Relaxed structures: Pm-3m CuAu3(100) on P6/mmm YSi2(10-10)

5 cells of CuAu3(100) on 5 of YSi2(10-10), with [01-2] along [1-21-6]; the film is strained by +1.7% and −0.6% in the plane and −0.6% along its normal. The learned potential PET-MAD placed the film on the substrate, for up to three pairs of terminations. DFT then relaxed up to 6 Å on each side of the interface, with the rest of the substrate held and the rest of the film rigid, and the same atoms of each slab alone.

The interface (45 Au, 15 Cu, 40 Si and 20 Y atoms), relaxed in r2SCAN+rVV10:
120
Lattice="-7.9507 4.0667 0 -3.9753 -8.1334 0 0 0 38.4" pbc="T T F"
Si -9.938 -4.069 7.072
Si -5.963 -4.069 7.072
Si -1.988 -4.069 7.072
Si -5.963 -0.002 7.072
Si -1.988 -0.002 7.072
Y -7.95 -6.099 8.157
Y -3.975 -6.099 8.157
Y -7.95 -2.033 8.157
Y -3.975 -2.033 8.157
Y -7.95 2.034 8.157
Si -9.937 -4.069 9.349
Si -5.961 -4.069 9.349
Si -9.937 -0.002 9.349
Si -5.961 -0.002 9.349
Si -1.986 -0.002 9.349
Si -5.962 -6.104 10.551
Si -9.937 -2.037 10.551
Si -5.962 -2.037 10.551
Si -1.987 -2.037 10.551
Si -5.962 2.03 10.551
Y -7.952 -4.068 11.752
Y -3.976 -4.068 11.752
Y -7.952 -0.001 11.752
Y -3.976 -0.001 11.752
Y -0.001 -0.001 11.752
Si -5.963 -6.1 12.867
Si -9.938 -2.033 12.867
Si -5.963 -2.033 12.867
Si -1.988 -2.033 12.867
Si -5.963 2.033 12.867
Si -9.938 -4.067 14.041
Si -5.963 -4.067 14.041
Si -1.988 -4.067 14.041
Si -5.963 0 14.041
Si -1.988 0 14.041
Y -3.983 -6.094 15.166
Y -7.949 -2.034 15.172
Y -3.97 -2.031 15.175
Y -7.952 2.038 15.171
Y -3.975 2.03 15.17
Si -9.949 -4.063 16.344
Si -1.982 -4.043 16.343
Si -5.962 -4.071 16.352
Si -5.958 -0.015 16.35
Si -1.992 0.01 16.359
Si -9.951 -2.024 17.504
Si -5.955 2.031 17.505
Si -5.973 -6.098 17.571
Si -5.961 -2.034 17.553
Si -1.98 -2.025 17.555
Y -3.976 -4.059 18.555
Y -7.946 -4.023 18.556
Y -7.948 -0.02 18.567
Y -3.967 -0.007 18.596
Y -0.022 -0.006 18.589
Si -9.886 -2.049 19.802
Si -5.931 2.013 19.799
Si -6.016 -6.087 19.881
Si -5.922 -1.96 19.885
Si -2.046 -2.042 19.87
Cu -10.153 -4.087 21.014
Cu -2.15 -4.058 21.026
Cu -5.793 -4.013 21.02
Au -3.939 -6.053 21.1
Cu -3.996 -2.225 21.096
Cu -5.638 0.043 21.15
Au -7.921 1.74 21.101
Au -8.005 -5.613 21.203
Au -7.95 -2.005 21.257
Au -2.224 -0.017 21.332
Au -4.086 -4.049 23.141
Au -6.096 2.016 23.237
Au -6.935 -3.752 23.365
Au -9.701 -3.234 23.403
Au -3.785 -1.21 23.439
Au -6.514 -0.869 23.435
Au -9.253 -0.429 23.419
Au -1.021 -1.684 23.516
Au -4.521 -7.028 23.557
Au -3.291 1.551 23.615
Au -2.95 -5.661 25.402
Cu -5.699 -5.28 25.407
Au -8.561 -4.902 25.415
Cu -2.574 -2.929 25.386
Au -5.317 -2.56 25.378
Cu -8.102 -2.087 25.427
Cu -4.964 0.354 25.43
Au -7.659 0.792 25.419
Cu -7.282 3.595 25.407
Au -2.152 -0.09 25.51
Au -4.532 -6.96 27.432
Au -4.134 -4.114 27.433
Au -6.918 -3.707 27.432
Au -9.7 -3.301 27.433
Au -0.954 -1.674 27.433
Au -3.737 -1.267 27.432
Au -6.52 -0.861 27.433
Au -9.303 -0.453 27.432
Au -3.339 1.579 27.433
Au -6.123 1.987 27.432
Au -2.94 -5.744 29.405
Cu -5.723 -5.332 29.449
Au -8.505 -4.93 29.405
Cu -2.543 -2.893 29.449
Au -5.325 -2.49 29.405
Cu -8.108 -2.079 29.449
Au -2.145 -0.05 29.405
Cu -4.928 0.361 29.449
Au -7.71 0.763 29.405
Cu -7.313 3.614 29.449
Au -4.526 -6.965 31.371
Au -4.128 -4.118 31.365
Au -6.911 -3.712 31.371
Au -9.693 -3.304 31.365
Au -0.948 -1.677 31.365
Au -3.731 -1.272 31.371
Au -6.513 -0.864 31.365
Au -9.296 -0.458 31.371
Au -3.333 1.576 31.365
Au -6.116 1.982 31.371

The strained slab of Pm-3m CuAu3(100) alone (45 Au and 15 Cu atoms), relaxed in r2SCAN+rVV10:
60
Lattice="-7.9507 4.0667 0 -3.9753 -8.1334 0 0 0 23.04" pbc="T T F"
Au -5.685 -5.336 6.542
Au -8.156 -2.098 6.544
Au -1.991 -0.074 6.547
Au -8.56 -4.941 6.57
Au -7.673 0.836 6.562
Cu -2.96 -5.809 6.835
Cu -2.365 -2.817 6.788
Cu -5.506 -2.617 6.802
Cu -4.96 0.535 6.775
Cu -7.298 3.532 6.804
Au -3.782 -1.262 8.357
Au -4.081 -4.058 8.481
Au -6.5 -0.865 8.546
Au -4.52 -6.952 8.633
Au -9.726 -3.312 8.617
Au -9.302 -0.46 8.572
Au -3.344 1.547 8.621
Au -6.915 -3.735 8.683
Au -0.963 -1.669 8.684
Au -6.127 1.986 8.663
Au -2.954 -5.704 10.589
Cu -5.715 -5.33 10.589
Au -8.516 -4.928 10.619
Cu -2.556 -2.901 10.565
Au -5.266 -2.464 10.561
Cu -8.098 -2.077 10.581
Au -2.204 -0.068 10.59
Cu -4.94 0.322 10.568
Au -7.712 0.718 10.6
Cu -7.33 3.626 10.61
Au -4.538 -6.962 12.583
Au -4.14 -4.116 12.584
Au -6.923 -3.709 12.583
Au -9.706 -3.303 12.584
Au -0.96 -1.676 12.584
Au -3.743 -1.269 12.583
Au -6.525 -0.863 12.584
Au -9.309 -0.455 12.583
Au -3.345 1.577 12.584
Au -6.128 1.985 12.583
Au -2.946 -5.746 14.556
Cu -5.729 -5.334 14.599
Au -8.511 -4.932 14.556
Cu -2.548 -2.894 14.599
Au -5.331 -2.492 14.556
Cu -8.114 -2.081 14.599
Au -2.15 -0.052 14.556
Cu -4.933 0.359 14.599
Au -7.716 0.761 14.556
Cu -7.319 3.612 14.599
Au -4.532 -6.967 16.521
Au -4.133 -4.12 16.515
Au -6.917 -3.714 16.521
Au -9.699 -3.306 16.515
Au -0.953 -1.679 16.515
Au -3.737 -1.274 16.521
Au -6.519 -0.866 16.515
Au -9.302 -0.46 16.521
Au -3.338 1.574 16.515
Au -6.122 1.98 16.521

The interface (45 Au, 15 Cu, 40 Si and 20 Y atoms), relaxed in r2SCAN+rVV10:
120
Lattice="-7.9507 4.0667 0 -3.9753 -8.1334 0 0 0 38.4" pbc="T T F"
Si -9.938 -4.069 6.92
Si -5.963 -4.069 6.92
Si -1.988 -4.069 6.92
Si -5.963 -0.002 6.92
Si -1.988 -0.002 6.92
Y -7.95 -6.099 8.004
Y -3.975 -6.099 8.004
Y -7.95 -2.033 8.004
Y -3.975 -2.033 8.004
Y -7.95 2.034 8.004
Si -9.937 -4.069 9.197
Si -5.961 -4.069 9.197
Si -9.937 -0.002 9.197
Si -5.961 -0.002 9.197
Si -1.986 -0.002 9.197
Si -5.962 -6.104 10.398
Si -9.937 -2.037 10.398
Si -5.962 -2.037 10.398
Si -1.987 -2.037 10.398
Si -5.962 2.03 10.398
Y -7.952 -4.068 11.6
Y -3.976 -4.068 11.6
Y -7.952 -0.001 11.6
Y -3.976 -0.001 11.6
Y -0.001 -0.001 11.6
Si -5.963 -6.1 12.714
Si -9.938 -2.033 12.714
Si -5.963 -2.033 12.714
Si -1.988 -2.033 12.714
Si -5.963 2.033 12.714
Si -9.938 -4.067 13.888
Si -5.963 -4.067 13.888
Si -1.988 -4.067 13.888
Si -5.963 0 13.888
Si -1.988 0 13.888
Y -7.962 -6.092 15.03
Y -7.941 -2.047 15.035
Y -3.963 -2.038 15.022
Y -7.959 2.048 15.01
Y -3.976 -6.1 15.052
Si -5.95 -4.128 16.214
Si -9.962 -4.01 16.214
Si -9.906 -0.069 16.215
Si -5.976 0.014 16.2
Si -1.998 0.083 16.21
Si -1.971 -2.023 17.324
Si -5.976 -2.043 17.369
Si -5.975 2.061 17.382
Si -5.948 -6.092 17.581
Si -9.925 -2.047 17.562
Y -7.966 -4.098 18.386
Y -3.952 -4.005 18.377
Y -3.993 0.002 18.428
Y -7.941 4.02 18.424
Y -7.939 0 18.482
Si -6.121 -2.208 19.644
Si -2.011 -2.008 19.599
Si -5.852 2.011 19.681
Si -5.774 -5.959 19.928
Si -10.11 -1.998 19.889
Au -4.001 -1.924 20.894
Au -8.031 1.988 20.95
Au -9.463 -3.992 21.09
Au -6.732 -4.106 21.294
Au -3.041 0.698 21.349
Au -4.244 -7.432 21.389
Au -3.973 -4.656 21.421
Au -9.193 -0.5 21.519
Au -6.552 -0.983 21.639
Au -5.536 1.516 22.087
Au -2.526 -2.959 23.317
Au -8.085 -2.572 23.321
Au -5.599 -5.8 23.429
Cu -5.263 -3.069 23.383
Au -4.405 -0.539 23.417
Cu -10.717 -2.062 23.465
Cu -1.775 -0.411 23.5
Cu -7.705 0.528 23.503
Au -7.112 3.314 23.46
Cu -8.16 -5.153 23.628
Au -3.907 -4.553 25.392
Au -6.354 -1.265 25.356
Au -9.114 -0.858 25.375
Au -3.167 1.144 25.446
Au -5.912 1.537 25.368
Au -4.333 -7.358 25.494
Au -6.666 -4.082 25.501
Au -9.492 -3.706 25.51
Au -8.707 1.978 25.468
Au -3.541 -1.75 25.627
Au -5.515 -5.766 27.462
Cu -8.302 -5.358 27.481
Au -2.335 -3.326 27.462
Cu -5.121 -2.918 27.481
Au -7.901 -2.513 27.462
Cu -10.687 -2.105 27.481
Cu -1.941 -0.478 27.481
Au -4.72 -0.073 27.462
Cu -7.506 0.335 27.481
Au -7.105 3.18 27.462
Au -4.321 -7.396 29.463
Au -3.924 -4.548 29.467
Au -6.706 -4.143 29.463
Au -9.489 -3.735 29.467
Au -3.526 -1.703 29.463
Au -6.309 -1.295 29.467
Au -9.092 -0.889 29.463
Au -3.128 1.145 29.467
Au -5.911 1.551 29.463
Au -8.694 1.958 29.467
Cu -8.293 -5.361 31.278
Cu -5.112 -2.921 31.278
Cu -10.678 -2.108 31.278
Cu -1.932 -0.481 31.278
Cu -7.498 0.332 31.278
Au -5.509 -5.77 31.501
Au -2.329 -3.33 31.501
Au -7.895 -2.516 31.501
Au -4.714 -0.076 31.501
Au -7.099 3.177 31.501

The strained slab of Pm-3m CuAu3(100) alone (45 Au and 15 Cu atoms), relaxed in r2SCAN+rVV10:
60
Lattice="-7.9507 4.0667 0 -3.9753 -8.1334 0 0 0 23.04" pbc="T T F"
Au -4.33 -7.406 6.54
Au -3.932 -4.56 6.536
Au -6.715 -4.153 6.54
Au -9.498 -3.747 6.536
Au -3.535 -1.713 6.54
Au -6.318 -1.307 6.536
Au -9.1 -0.9 6.54
Au -3.137 1.133 6.536
Au -5.92 1.54 6.54
Au -8.703 1.946 6.536
Cu -8.306 -5.372 8.442
Cu -5.126 -2.932 8.442
Cu -10.692 -2.118 8.442
Cu -1.946 -0.492 8.442
Cu -7.511 0.322 8.442
Au -5.524 -5.779 8.488
Au -2.344 -3.339 8.488
Au -7.909 -2.526 8.488
Au -4.729 -0.086 8.488
Au -7.114 3.168 8.488
Au -4.333 -7.405 10.47
Au -3.935 -4.557 10.473
Au -6.718 -4.152 10.47
Au -9.501 -3.744 10.473
Au -3.538 -1.712 10.47
Au -6.321 -1.304 10.473
Au -9.103 -0.898 10.47
Au -3.14 1.136 10.473
Au -5.923 1.542 10.47
Au -8.706 1.949 10.473
Au -5.525 -5.777 12.455
Cu -8.311 -5.369 12.474
Au -2.345 -3.337 12.455
Cu -5.131 -2.929 12.474
Au -7.91 -2.524 12.455
Cu -10.696 -2.116 12.474
Cu -1.951 -0.489 12.474
Au -4.73 -0.084 12.455
Cu -7.516 0.324 12.474
Au -7.115 3.169 12.455
Au -4.331 -7.407 14.456
Au -3.933 -4.559 14.46
Au -6.716 -4.154 14.456
Au -9.499 -3.746 14.46
Au -3.536 -1.714 14.456
Au -6.318 -1.306 14.46
Au -9.101 -0.9 14.456
Au -3.138 1.134 14.46
Au -5.921 1.54 14.456
Au -8.704 1.947 14.46
Cu -8.302 -5.372 16.271
Cu -5.122 -2.932 16.271
Cu -10.687 -2.119 16.271
Cu -1.942 -0.492 16.271
Cu -7.507 0.321 16.271
Au -5.519 -5.781 16.494
Au -2.339 -3.341 16.494
Au -7.904 -2.527 16.494
Au -4.724 -0.087 16.494
Au -7.109 3.166 16.494
